Relaxed crystal structures

KSrNi4As4 (Cmmm), relaxed in r2SCAN+rVV10:
{"group": "Cmmm", "cell": {"a": 5.667, "b": 11.469, "c": 5.687}, "sites": [["K", "2a", 0, 0, 0], ["Sr", "2c", 0.5, 0, 0.5], ["Ni", "8m", 0.25, 0.25, 0.2547], ["As", "4i", 0, 0.3486, 0], ["As", "4j", 0, 0.1451, 0.5]]}

SrNi3Ge2 (P63/mmc), relaxed in r2SCAN+rVV10:
{"group": "P6_3/mmc", "cell": {"a": 4.006, "c": 14.13}, "sites": [["Sr", "2b", 0, 0, 0.25], ["Ni", "2a", 0, 0, 0], ["Ni", "4f", "1/3", "2/3", 0.0719], ["Ge", "4f", "1/3", "2/3", 0.595]]}

SrNi2Si (Pmmn), relaxed in r2SCAN+rVV10:
{"group": "Pmmn", "origin": 1, "cell": {"a": 3.98, "b": 6.443, "c": 5.649}, "sites": [["Sr", "2b", 0, 0.5, 0.6185], ["Si", "2a", 0, 0, 0.9009], ["Ni", "4e", 0, 0.3136, 0.1026]]}

Sr2Ni5Ge3 (R-3m), relaxed in r2SCAN+rVV10:
{"group": "R-3m", "cell": {"a": 4.039, "c": 36.821}, "sites": [["Ni", "3a", 0, 0, 0], ["Sr", "6c", 0, 0, 0.0953], ["Ge", "3b", 0, 0, 0.5], ["Ni", "6c", 0, 0, 0.1762], ["Ni", "6c", 0, 0, 0.3609], ["Ge", "6c", 0, 0, 0.2971]]}

Sr2Ni5Ge3 (R-3m), relaxed in LDA:
{"group": "R-3m", "cell": {"a": 3.99, "c": 36.137}, "sites": [["Ni", "3a", 0, 0, 0], ["Sr", "6c", 0, 0, 0.0954], ["Ge", "3b", 0, 0, 0.5], ["Ni", "6c", 0, 0, 0.1765], ["Ni", "6c", 0, 0, 0.3613], ["Ge", "6c", 0, 0, 0.2968]]}

Sr2Ni5Si3 (R-3m), relaxed in r2SCAN+rVV10:
{"group": "R-3m", "cell": {"a": 3.949, "c": 36.805}, "sites": [["Ni", "3a", 0, 0, 0], ["Sr", "6c", 0, 0, 0.0947], ["Si", "3b", 0, 0, 0.5], ["Ni", "6c", 0, 0, 0.1763], ["Ni", "6c", 0, 0, 0.3634], ["Si", "6c", 0, 0, 0.3009]]}

Sr2Ni5Si3 (P-3m1), relaxed in r2SCAN+rVV10:
{"group": "P-3m1", "cell": {"a": 3.952, "c": 24.518}, "sites": [["Si", "1a", 0, 0, 0], ["Si", "1b", 0, 0, 0.5], ["Ni", "2d", "1/3", "2/3", 0.9856], ["Ni", "2d", "1/3", "2/3", 0.5143], ["Sr", "2d", "1/3", "2/3", 0.108], ["Sr", "2d", "1/3", "2/3", 0.392], ["Ni", "2d", "1/3", "2/3", 0.25], ["Ni", "2c", 0, 0, 0.2048], ["Si", "2c", 0, 0, 0.2985], ["Si", "2d", "1/3", "2/3", 0.7986], ["Ni", "2d", "1/3", "2/3", 0.7049]]}

SrNiGe2 (Cmcm), relaxed in r2SCAN+rVV10:
{"group": "Cmcm", "cell": {"a": 4.375, "b": 17.102, "c": 4.166}, "sites": [["Sr", "4c", 0, 0.1076, 0.25], ["Ni", "4c", 0, 0.3179, 0.25], ["Ge", "4c", 0, 0.4565, 0.25], ["Ge", "4c", 0, 0.7494, 0.25]]}

Sr3Ni7Si4 (P63/mmc), relaxed in r2SCAN+rVV10:
{"group": "P6_3/mmc", "cell": {"a": 3.963, "c": 35.002}, "sites": [["Ni", "2a", 0, 0, 0], ["Sr", "4e", 0, 0, 0.099], ["Sr", "2d", "1/3", "2/3", 0.75], ["Ni", "4f", "1/3", "2/3", 0.0317], ["Si", "4f", "1/3", "2/3", 0.5339], ["Si", "4f", "1/3", "2/3", 0.1749], ["Ni", "4e", 0, 0, 0.1852], ["Ni", "4f", "1/3", "2/3", 0.6648]]}

Sr2Ni5Si3 (P-3m1), relaxed in r2SCAN:
{"group": "P-3m1", "cell": {"a": 3.962, "c": 24.646}, "sites": [["Si", "1a", 0, 0, 0], ["Si", "1b", 0, 0, 0.5], ["Ni", "2d", "1/3", "2/3", 0.9859], ["Ni", "2d", "1/3", "2/3", 0.514], ["Sr", "2d", "1/3", "2/3", 0.1082], ["Sr", "2d", "1/3", "2/3", 0.3918], ["Ni", "2d", "1/3", "2/3", 0.25], ["Ni", "2c", 0, 0, 0.205], ["Si", "2c", 0, 0, 0.2983], ["Si", "2d", "1/3", "2/3", 0.7983], ["Ni", "2d", "1/3", "2/3", 0.705]]}

Sr2Ni5Si3 (P21/m), relaxed in r2SCAN+rVV10:
{"group": "P2_1/m", "cell": {"a": 6.823, "b": 3.938, "c": 12.581, "beta": 90.05}, "sites": [["Si", "2e", 0.7498, 0.25, 0.9773], ["Ni", "2e", 0.0726, 0.25, 0.0325], ["Ni", "2e", 0.4281, 0.25, 0.0335], ["Sr", "2e", 0.2466, 0.25, 0.2414], ["Sr", "2e", 0.2522, 0.25, 0.8001], ["Ni", "2e", 0.244, 0.25, 0.5025], ["Ni", "2e", 0.5802, 0.25, 0.5819], ["Si", "2e", 0.5885, 0.25, 0.3987], ["Si", "2e", 0.9198, 0.25, 0.5884], ["Ni", "2e", 0.9156, 0.25, 0.4047]]}

Sr2Ni5Si3 (Ibam), relaxed in r2SCAN+rVV10:
{"group": "Ibam", "cell": {"a": 9.393, "b": 11.584, "c": 5.838}, "sites": [["Sr", "8j", 0.2495, 0.3705, 0], ["Si", "8j", 0.1189, 0.1222, 0], ["Si", "4b", 0.5, 0, 0.25], ["Ni", "4a", 0, 0, 0.25], ["Ni", "8g", 0, 0.2392, 0.25], ["Ni", "8j", 0.3767, 0.1168, 0]]}
